Relaxed structures from a DFT study of these cases:
- bulk polar (Pca21) Hf0.5Zr0.5O2; ordered alloy, stress-free
- bulk fcc Ni; stress-free
- a shorted capacitor of polar (Pca21) Hf0.5Zr0.5O2 (001) between Ni(110) electrodes; 8 cation planes thick, ordered alloy, fcc Ni strained to fit the film, abrupt single-domain model

They can include metastable forms, forms that only their symmetry keeps from distorting, and reference structures, such as a clean host or a free molecule. Many lattices were held, and may come from another functional. Learned potentials proposed many of the starting structures, and made any amorphous part.

A periodic stack of film and electrode (16 Hf, 42 Ni, 64 O and 16 Zr atoms, net moment 29.8 μB), relaxed in r2SCAN+rVV10 with its third lattice vector free:
138
Lattice="0.0015 5.0351 0 -10.4907 0 0 0.0919 -0.8171 29.544" pbc="T T T"
Hf -5.211 5.028 0.011
Hf -10.451 0.106 0.119
Zr -7.795 2.746 0.072
O -1.724 1.102 0.615
O -4.338 1.735 0.638
O -6.916 1.081 0.684
O -9.609 1.88 0.69
O -8.9 4.201 1.218
O -6.26 3.714 1.267
O -1.062 3.739 1.32
O -3.677 4.151 1.257
Hf -4.851 2.741 2.522
Zr -7.478 0.09 2.564
Zr -2.263 0.094 2.555
Hf -10.121 2.787 2.552
O -5.706 1.048 3.207
O -0.464 1.057 3.174
O -8.335 1.828 3.16
O -3.092 1.825 3.182
O -6.403 3.723 3.784
O -1.169 3.749 3.809
O -9.05 4.168 3.777
O -3.812 4.151 3.78
Hf -10.458 0.065 5.072
Hf -5.208 0.057 5.072
Zr -7.826 2.767 5.076
Zr -2.588 2.771 5.086
O -6.989 1.019 5.68
O -1.74 1.025 5.683
O -9.618 1.802 5.698
O -4.371 1.79 5.717
O -6.272 3.722 6.319
O -1.027 3.728 6.325
O -8.918 4.154 6.311
O -3.673 4.151 6.317
Zr -7.493 0.078 7.605
Zr -2.249 0.078 7.604
Hf -10.112 2.777 7.591
Hf -4.871 2.775 7.596
O -5.706 1.043 8.229
O -0.458 1.042 8.218
O -8.332 1.827 8.195
O -3.086 1.83 8.198
O -6.407 3.723 8.846
O -1.159 3.726 8.844
O -9.049 4.155 8.841
O -3.809 4.159 8.845
Hf -10.457 0.062 10.105
Hf -5.224 0.064 10.124
Zr -7.832 2.766 10.133
Zr -2.598 2.764 10.12
O -7.016 0.996 10.698
O -1.757 1.007 10.701
O -9.652 1.823 10.705
O -4.385 1.809 10.724
O -6.282 3.707 11.378
O -1.044 3.727 11.37
O -8.93 4.17 11.373
O -3.686 4.153 11.371
Zr -2.257 0.081 12.625
Hf -10.125 2.761 12.592
Hf -4.848 2.768 12.643
Zr -7.47 0.075 12.661
O -5.642 0.973 13.14
O -8.309 1.876 13.104
O -0.431 0.996 13.224
O -3.012 1.884 13.152
O -6.363 3.672 13.892
O -1.146 3.696 13.91
O -9.054 4.123 13.904
O -3.768 4.199 13.916
Hf -0.02 0.015 15.115
Hf -5.241 0.068 15.147
Zr -7.857 2.724 15.068
Zr -2.589 2.754 15.135
O -7.18 0.837 15.312
O -4.459 1.93 15.418
O -9.724 1.828 15.601
O -1.815 0.93 15.652
O -6.402 3.593 16.399
O -1.092 3.668 16.519
O -3.732 4.122 16.465
O -9.037 4.191 16.477
O -5.567 0.753 17.325
Hf -4.922 2.619 17.429
Zr -7.466 0.108 17.467
Hf -10.05 2.64 17.486
Zr -2.293 0.062 17.659
O -3.053 1.905 17.82
O -8.134 1.992 17.751
O -0.366 0.835 18.124
Ni -7.433 1.966 19.607
Ni -0.278 4.471 19.612
Ni -3.695 1.899 19.667
Ni -3.847 4.4 19.729
Ni -0.424 1.886 19.788
Ni -7.378 4.399 19.8
Ni -5.582 3.142 20.73
Ni -5.611 0.666 20.777
Ni -9.141 3.166 20.831
Ni -2.074 3.225 20.836
Ni -2.11 0.598 20.9
Ni -9.074 0.664 20.899
Ni -7.342 1.93 22.017
Ni -3.852 1.908 22.025
Ni -7.339 -0.589 22.139
Ni -3.882 -0.601 22.089
Ni -0.334 -0.601 22.056
Ni -0.36 1.921 22.114
Ni -5.606 3.173 23.247
Ni -9.086 0.667 23.318
Ni -5.607 0.667 23.276
Ni -2.108 0.658 23.305
Ni -9.085 3.176 23.284
Ni -2.106 3.185 23.267
Ni -3.846 -0.579 24.504
Ni -0.348 -0.587 24.504
Ni -7.321 1.921 24.501
Ni -3.867 1.912 24.474
Ni -0.366 1.917 24.521
Ni -7.349 -0.58 24.569
Ni -5.575 3.198 25.645
Ni -9.088 0.726 25.722
Ni -9.089 3.16 25.676
Ni -2.109 3.151 25.655
Ni -5.613 0.645 25.77
Ni -2.111 0.642 25.751
Ni -3.827 -0.612 26.881
Ni -0.314 -0.638 26.919
Ni -3.878 1.888 26.871
Ni -0.422 1.892 26.925
Ni -7.246 1.999 26.903
Ni -7.497 -0.525 27.068
O -9.185 -0.716 28.072
O -1.014 3.037 28.335
O -3.868 3.139 28.306
O -6.681 3.194 28.332
Zr -2.455 2.053 29.532
